Relaxed structures: In0.25Ga0.75N/Al0.5625Ga0.4375N on GaN(0001)

Each layer is strained to the substrate's lattice, and an alloy is one quasirandom cell.

A superlattice of the two layers (Al14Ga28In6N48), relaxed in r2SCAN:
96
Lattice="6.364 0 0 -3.182 5.5114 0 0 0 31.3229" pbc="T T T"
N 1.701 0.886 0.593
N 0.009 3.79 0.619
N 4.683 0.886 0.665
N 3.189 3.671 0.669
Ga -1.584 4.619 1.303
Ga 1.6 4.607 1.326
In 0.023 1.844 1.368
Ga 3.179 1.838 1.365
N -1.659 4.664 3.256
N 1.677 4.651 3.288
N 3.18 1.835 3.367
N 0.022 1.759 3.461
Ga 4.788 0.919 4.023
Ga 3.205 3.701 3.962
Ga 1.592 0.9 4.064
In -0.006 3.718 4.124
N 3.296 3.738 5.909
N 1.514 0.855 6.047
N 4.871 0.963 5.962
N -0.077 3.627 6.243
Ga 0 1.806 6.786
In 3.195 1.854 6.783
Ga -1.613 4.594 6.797
In 1.651 4.602 6.851
N -0.013 1.818 8.807
N -1.623 4.585 8.791
N 3.176 1.847 8.918
N 1.599 4.586 8.971
Ga 1.585 0.901 9.477
Ga 4.76 0.922 9.527
Ga -0.029 3.673 9.474
Ga 3.19 3.671 9.563
N 1.674 0.863 11.418
N -0.021 3.773 11.439
N 4.672 0.877 11.454
N 3.179 3.663 11.521
Ga -1.604 4.605 12.141
Ga 1.581 4.603 12.123
In -0.001 1.825 12.193
Ga 3.167 1.82 12.16
N -1.692 4.656 14.094
N 1.671 4.654 14.087
N 3.169 1.827 14.158
N -0.009 1.733 14.291
Ga 3.171 3.679 14.794
Ga 1.592 0.905 14.873
Ga 4.751 0.905 14.866
In -0.01 3.713 14.89
N 1.591 0.94 16.848
N 3.177 3.627 16.782
N 4.759 0.942 16.853
N -0.009 3.63 16.999
Al 3.173 1.833 17.439
Al -0.004 1.809 17.471
Ga -1.62 4.587 17.495
Ga 1.608 4.585 17.488
N 3.141 1.859 19.339
N 0.032 1.834 19.366
N 1.602 4.546 19.43
N -1.608 4.586 19.445
Al 1.592 0.916 19.976
Ga 4.764 0.92 19.984
Al -0.004 3.659 19.969
Al 3.181 3.658 20.008
N 1.631 0.898 21.859
N 4.735 0.9 21.924
N -0.002 3.705 21.863
N 3.184 3.662 21.9
Ga 0.01 1.833 22.486
Al 3.173 1.832 22.492
Al -1.588 4.594 22.466
Al 1.588 4.583 22.469
N 0.038 1.815 24.427
N 3.144 1.813 24.377
N -1.589 4.639 24.364
N 1.59 4.594 24.354
Al 1.596 0.916 25.018
Ga 4.768 0.918 25.02
Ga -0.003 3.679 25.009
Ga 3.185 3.674 24.993
N 1.595 0.96 26.92
N 3.188 3.639 26.936
N 4.776 0.962 26.981
N 0.001 3.64 26.955
Al 3.178 1.843 27.541
Al 0.012 1.838 27.556
Ga -1.592 4.6 27.56
Ga 1.6 4.591 27.56
N 3.149 1.874 29.428
N 0.042 1.866 29.462
N -1.594 4.598 29.513
N 1.604 4.557 29.501
Al 1.615 0.927 30.049
Ga 4.758 0.929 30.057
Al 0.005 3.694 30.065
Al 3.188 3.671 30.084

A superlattice of the two layers (Al15Ga26In7N48), relaxed in r2SCAN:
96
Lattice="6.364 0 0 -3.182 5.5114 0 0 0 31.3229" pbc="T T T"
N 0.022 1.751 0.646
N 1.679 4.643 0.602
N -1.66 4.658 0.571
N 3.179 1.837 0.668
Ga 1.583 0.904 1.335
Ga 4.798 0.923 1.292
Ga 3.206 3.699 1.278
In -0.006 3.688 1.397
N 4.886 0.981 3.228
N 3.299 3.743 3.211
N 1.509 0.869 3.317
N -0.072 3.634 3.515
Ga 0.006 1.818 4.071
In 3.199 1.853 4.053
Ga -1.607 4.606 4.068
In 1.651 4.62 4.118
N -0.005 1.828 6.082
N -1.613 4.598 6.057
N 3.188 1.855 6.186
N 1.609 4.599 6.236
Ga 1.596 0.912 6.744
Ga -0.019 3.685 6.735
Ga 4.767 0.93 6.801
Ga 3.2 3.68 6.827
N 1.687 0.874 8.678
N 4.683 0.887 8.728
N -0.008 3.788 8.689
N 3.189 3.672 8.785
In 0.016 1.845 9.441
Ga 3.175 1.828 9.429
Ga -1.587 4.616 9.392
Ga 1.588 4.609 9.387
N -1.662 4.66 11.334
N 3.174 1.829 11.431
N 1.67 4.647 11.35
N 0.017 1.754 11.532
Ga 3.198 3.696 12.023
Ga 1.589 0.896 12.129
Ga 4.781 0.914 12.087
In -0.009 3.713 12.191
N 4.866 0.96 14.024
N 3.294 3.732 13.969
N 1.511 0.847 14.105
N -0.084 3.624 14.303
Ga 0 1.802 14.839
In 3.187 1.848 14.843
Ga -1.618 4.59 14.863
In 1.646 4.597 14.901
N 0.023 1.831 16.844
N -1.621 4.58 16.872
N 3.137 1.855 16.985
N 1.593 4.539 17.024
Al 1.571 0.897 17.486
Ga 4.773 0.918 17.533
Al -0.028 3.653 17.474
Al 3.186 3.667 17.551
N 1.609 0.881 19.372
N -0.025 3.696 19.374
N 3.183 3.664 19.434
N 4.733 0.895 19.463
Ga 0 1.828 20.014
Al 3.16 1.825 19.998
Al -1.599 4.587 20.001
Al 1.576 4.574 19.981
N 0.03 1.809 21.948
N 3.132 1.804 21.885
N -1.597 4.632 21.889
N 1.578 4.583 21.867
Al 1.589 0.91 22.534
Ga 4.757 0.909 22.527
Ga -0.011 3.673 22.528
Ga 3.174 3.664 22.504
N 1.589 0.952 24.43
N 3.181 3.632 24.448
N 4.768 0.954 24.486
N -0.007 3.634 24.467
Al 3.171 1.833 25.049
Al 0.005 1.831 25.056
Ga -1.597 4.594 25.069
Ga 1.59 4.586 25.068
N 3.144 1.861 26.933
N 0.038 1.857 26.95
N -1.593 4.592 27.022
N 1.595 4.551 27.008
Al 1.599 0.926 27.553
Ga 4.766 0.928 27.561
Al 0.002 3.671 27.574
Al 3.183 3.663 27.576
N 1.642 0.91 29.432
N 4.737 0.91 29.5
N 0.007 3.715 29.462
N 3.187 3.664 29.466
Al -1.594 4.607 30.026
Ga 0.019 1.83 30.052
Al 3.178 1.841 30.08
Al 1.607 4.596 30.05
